Relaxed structures from a DFT study of one W atom on free-standing monolayer h-BN with a four-atom hole (one N and its three neighbours) whose 6 rim atoms each carry one H

They can include metastable forms and reference structures, such as a clean host or a free molecule. Learned potentials proposed many of the starting structures, and made any amorphous part.

A slab (B33H6N35W), relaxed in r2SCAN+rVV10:
75
Lattice="14.9964 0 0 -7.4982 12.9873 0 0 0 14" pbc="T T F"
H 1.825 0.438 5.32
H 7.954 11.259 5.719
N -4.863 12.944 5.675
N -6.18 10.788 5.946
B -4.95 11.536 5.95
B 3.777 0.747 6.071
N 3.735 2.189 6.248
N 5.008 0.029 6.305
N -3.731 10.838 6.273
B -2.49 11.572 6.349
B 2.492 2.925 6.406
B 4.985 2.917 6.388
N 2.49 4.371 6.425
B 3.739 5.09 6.448
B -3.753 9.404 6.434
B 8.74 9.406 6.353
B 6.244 0.756 6.464
H 13.739 1.278 6.476
N 6.239 2.2 6.47
N 4.987 4.363 6.458
B 1.241 5.096 6.521
B 6.236 5.088 6.549
N 1.238 6.536 6.544
N 3.738 6.532 6.508
B 2.487 7.253 6.549
N -5.007 8.69 6.477
N -2.509 8.69 6.546
B -1.26 9.412 6.542
N -1.255 10.854 6.497
N 7.485 0.035 6.595
N -1.26 2.271 6.634
N 1.232 2.271 6.576
B 7.485 2.922 6.606
B -0.015 2.961 6.601
N -0.014 4.395 6.589
N 7.484 4.366 6.607
N -1.266 6.536 6.626
N 6.237 6.535 6.588
N 8.732 6.535 6.616
B -2.515 7.252 6.624
B -0.014 7.251 6.583
B 4.985 7.254 6.584
B 7.484 7.267 6.602
B 9.984 7.252 6.606
N -0.014 8.692 6.582
N 2.481 8.691 6.621
N 7.485 8.722 6.601
B 1.233 9.413 6.624
B -0.012 11.579 6.588
B 8.728 0.756 6.734
N 8.731 2.2 6.741
N 9.982 4.363 6.749
B -1.269 5.096 6.658
B 8.734 5.088 6.661
B 11.23 5.09 6.746
N -3.765 6.532 6.676
N 4.979 8.691 6.703
B 3.725 9.407 6.738
N 1.228 10.854 6.673
H 1.225 1.287 6.798
B 9.985 2.916 6.824
B 12.476 2.924 6.801
N -2.518 4.372 6.765
B 6.226 9.411 6.841
B 2.466 11.572 6.826
N 9.963 0.029 6.884
N 3.704 10.838 6.898
N 11.234 2.188 6.964
B 11.196 0.742 7.13
N 6.146 10.79 7.236
B 4.918 11.53 7.241
H 6.996 11.262 7.52
N 4.838 12.936 7.51
H 13.137 0.41 7.909
W -5.655 12.21 8.68

A slab (B33H6N35W), relaxed in r2SCAN+rVV10:
75
Lattice="14.9964 0 0 -7.4982 12.9873 0 0 0 14" pbc="T T F"
H 1.285 1.406 5.321
H 13.722 1.304 5.717
N 1.274 2.349 5.674
N -1.252 2.287 5.944
B 0.011 2.978 5.947
B 2.529 2.943 6.069
N 3.757 2.187 6.246
B 12.509 2.912 6.35
N 0.016 4.383 6.269
N 2.523 4.369 6.301
B 1.272 5.09 6.345
N 5.024 0.017 6.421
B 3.773 0.742 6.404
B 6.271 0.739 6.444
B 5.012 2.905 6.385
B -1.237 5.081 6.43
N 7.52 0.017 6.504
N 6.266 2.184 6.454
B 7.518 2.902 6.545
N 5.018 4.349 6.465
N -2.482 4.352 6.473
B 3.771 5.075 6.46
N -1.233 6.515 6.541
N 1.268 6.52 6.492
B 0.016 7.236 6.537
N -1.226 10.838 6.54
H 7.97 11.306 6.477
B -2.471 11.559 6.517
B 0.02 11.561 6.545
B 8.768 0.736 6.58
N 8.772 2.18 6.584
N 11.289 2.167 6.597
B 10.029 2.894 6.599
N 7.517 4.345 6.603
N 10.019 4.341 6.612
B 6.267 5.067 6.602
B 11.266 5.066 6.602
N 3.766 6.511 6.591
B -2.482 7.23 6.62
B 2.517 7.233 6.584
N -2.478 8.669 6.622
N 0.016 8.675 6.577
B -1.232 9.396 6.579
B 1.264 9.395 6.619
N -6.168 10.807 6.634
N -3.705 10.823 6.587
N 1.263 10.837 6.617
B -4.948 11.54 6.601
N -4.921 12.965 6.576
N 10.01 0.013 6.699
B 8.767 5.066 6.657
N -3.73 6.506 6.672
N 6.264 6.507 6.736
N 8.763 6.509 6.746
B 5.012 7.227 6.73
B 10.016 7.227 6.743
N 2.509 8.669 6.668
B -3.726 9.386 6.655
B 2.505 11.556 6.734
H 1.721 0.463 6.8
B 11.257 0.732 6.838
B 7.511 7.235 6.82
N -4.978 8.667 6.762
B 3.75 9.383 6.822
B 8.764 9.389 6.799
N 5 8.66 6.88
N 3.733 10.821 6.893
N 7.506 8.681 6.962
B 6.234 9.37 7.127
B 4.94 11.526 7.237
N 4.912 12.96 7.232
H 13.246 0.472 7.515
N 6.117 10.754 7.507
H 6.916 11.218 7.908
W 0.231 2.019 8.679

A slab (B33H6N35W), relaxed in r2SCAN+rVV10:
75
Lattice="14.9964 0 0 -7.4982 12.9873 0 0 0 14" pbc="T T F"
H 13.443 1.985 5.293
H 1.303 1.724 5.589
N 13.633 2.358 6.227
N 1.202 2.26 6.444
H 1.693 0.309 6.712
B -0.072 2.975 6.731
H 8.014 11.241 6.701
N -4.889 12.86 6.76
B 3.771 0.677 6.912
N 3.731 2.14 6.913
B 2.488 2.888 6.857
B 12.472 2.924 6.976
N -6.155 10.727 6.973
B -4.926 11.458 6.972
B 4.986 2.86 7.111
N 2.489 4.305 7.141
N -0.016 4.383 7.087
N -2.471 12.961 7.099
B 6.265 0.7 7.177
N 6.248 2.145 7.174
N 11.269 2.149 7.213
N 4.992 4.302 7.24
B 1.239 5.051 7.209
N -3.695 10.77 7.223
B -2.466 11.518 7.226
B 8.766 0.708 7.303
N 8.757 2.15 7.293
B 7.497 2.868 7.27
B 10.005 2.874 7.295
N -2.502 4.333 7.257
N 7.497 4.309 7.337
B 3.741 5.023 7.274
B -1.249 5.07 7.268
B 8.761 9.349 7.336
N 0.023 12.972 7.273
B 11.267 0.724 7.447
N 10 4.314 7.361
B 6.243 5.027 7.354
B 8.746 5.034 7.398
B 11.249 5.041 7.406
N -1.244 6.494 7.449
N 1.258 6.484 7.393
N 3.749 6.464 7.409
B 2.506 7.197 7.445
B -3.725 9.346 7.394
N -1.22 10.806 7.361
N 1.273 10.813 7.445
B 0.024 11.53 7.357
N 2.528 12.98 7.393
N 6.249 6.468 7.47
N 8.748 6.475 7.471
N 11.254 6.477 7.512
B -2.49 7.202 7.501
B 0.011 7.206 7.452
B 4.997 7.185 7.493
B 7.499 7.201 7.504
B 10.004 7.195 7.502
N -4.983 8.633 7.454
N -2.478 8.639 7.489
N 0.018 8.649 7.487
N 2.512 8.643 7.513
B -1.231 9.365 7.452
B 1.266 9.368 7.486
B 2.518 11.535 7.484
W -0.47 1.043 7.555
N 4.998 8.626 7.612
N 7.502 8.651 7.553
B 3.758 9.361 7.588
N 3.761 10.814 7.609
N 12.511 0.018 7.832
B 6.245 9.343 7.751
B 4.992 11.522 7.857
N 6.164 10.745 8.075
H 7.029 11.222 8.281
H 12.928 0.507 8.707

A slab (B33H6N35W, net moment 4 μB), relaxed in r2SCAN+rVV10:
75
Lattice="14.9964 0 0 -7.4982 12.9873 0 0 0 14" pbc="T T F"
H 1.279 1.364 5.316
H 13.721 1.258 5.727
N 1.27 2.304 5.676
N -1.253 2.24 5.955
B 0.008 2.932 5.956
B 2.527 2.897 6.069
N 3.754 2.139 6.243
N 0.013 4.336 6.282
N 2.521 4.322 6.307
B 3.77 0.694 6.399
B 6.269 0.691 6.449
B 5.01 2.858 6.384
B 12.508 2.864 6.362
B -1.239 5.034 6.445
B 1.27 5.043 6.355
N -2.476 12.957 6.424
N 6.263 2.136 6.456
B 7.516 2.855 6.549
N -2.484 4.304 6.487
N 5.016 4.302 6.467
B 3.769 5.029 6.464
N 1.266 6.472 6.505
H 7.968 11.255 6.458
B -2.473 11.512 6.523
N 0.019 12.957 6.514
B 8.766 0.688 6.59
N 8.769 2.132 6.592
N 11.287 2.119 6.608
B 10.026 2.847 6.608
N 7.515 4.297 6.606
N 10.017 4.293 6.62
B 6.264 5.02 6.604
B 11.264 5.019 6.613
N -1.235 6.467 6.558
N 3.764 6.464 6.597
B -2.484 7.182 6.634
B 0.014 7.189 6.553
B 2.514 7.186 6.594
N -2.48 8.621 6.636
N 0.014 8.628 6.594
B -1.234 9.348 6.594
B 1.261 9.348 6.634
N -6.171 10.758 6.622
N -3.708 10.776 6.59
N -1.228 10.79 6.552
N 1.26 10.789 6.631
B -4.951 11.492 6.594
B 0.017 11.513 6.557
N -4.925 12.917 6.564
B 8.764 5.018 6.661
N 6.262 6.46 6.738
N 8.761 6.462 6.748
N 11.264 6.459 6.683
B 5.01 7.179 6.734
B 10.014 7.179 6.748
N 2.507 8.622 6.68
B -3.728 9.338 6.662
B 2.502 11.508 6.746
N 2.509 12.953 6.711
H 1.717 0.416 6.784
B 11.254 0.685 6.848
B 7.509 7.188 6.821
N 10.016 8.619 6.765
B 3.748 9.336 6.83
B 8.762 9.341 6.795
N 4.998 8.612 6.884
N 3.731 10.774 6.903
N 7.504 8.634 6.959
B 6.233 9.323 7.127
B 4.939 11.479 7.244
N 4.911 12.913 7.242
H 13.244 0.425 7.523
N 6.117 10.707 7.507
H 6.92 11.171 7.9
W 0.237 1.973 8.684

A slab (B33H6N35), relaxed in r2SCAN+rVV10:
74
Lattice="14.9964 0 0 -7.4982 12.9873 0 0 0 14" pbc="T T F"
H 1.825 0.43 5.722
H 7.96 11.259 6.108
N -4.871 12.943 6.102
N -6.179 10.792 6.355
B -4.951 11.533 6.352
B 3.772 0.744 6.476
N 3.734 2.188 6.648
N 5.006 0.029 6.704
B 8.741 9.41 6.746
N -3.733 10.838 6.678
B -2.495 11.572 6.75
H 13.735 1.282 6.838
B 2.494 2.925 6.813
B 4.984 2.916 6.779
N 2.491 4.372 6.832
N 4.987 4.363 6.849
B 3.739 5.09 6.846
B -3.753 9.407 6.832
B 6.242 0.755 6.852
N 6.238 2.2 6.854
B 1.241 5.096 6.927
B 6.236 5.088 6.934
N 1.239 6.535 6.946
N 3.738 6.532 6.905
B 2.487 7.252 6.947
N -5.007 8.691 6.872
N -2.509 8.691 6.942
B -1.261 9.412 6.937
N -1.256 10.854 6.892
N 7.485 0.034 6.979
N -1.26 2.271 7.017
N 1.235 2.272 6.994
B 7.485 2.922 6.985
B -0.013 2.96 7.003
N -0.013 4.394 6.995
N 7.485 4.366 6.986
B 8.733 5.088 7.04
N -1.266 6.535 7.023
N 6.237 6.535 6.974
N 8.732 6.535 6.998
B -2.515 7.252 7.017
B -0.014 7.251 6.982
B 4.985 7.253 6.976
B 7.484 7.267 6.987
B 9.984 7.253 6.994
N -0.014 8.692 6.977
N 2.482 8.691 7.016
N 7.484 8.722 6.988
B 1.233 9.412 7.017
B -0.014 11.578 6.977
B 8.727 0.755 7.112
N 8.731 2.2 7.116
N 9.982 4.363 7.127
B -1.269 5.096 7.055
B 11.23 5.09 7.13
N -3.765 6.532 7.064
N 4.979 8.69 7.097
B 3.725 9.406 7.131
N 1.228 10.854 7.061
H 1.238 1.284 7.178
B 9.984 2.916 7.198
B 12.475 2.925 7.181
N -2.518 4.372 7.153
B 6.227 9.409 7.23
B 2.467 11.571 7.211
N 9.962 0.028 7.262
N 11.234 2.188 7.337
N 3.705 10.838 7.287
B 11.194 0.743 7.504
N 6.148 10.79 7.627
B 4.92 11.531 7.626
H 7.004 11.256 7.881
N 4.838 12.939 7.885
H 13.133 0.423 8.278
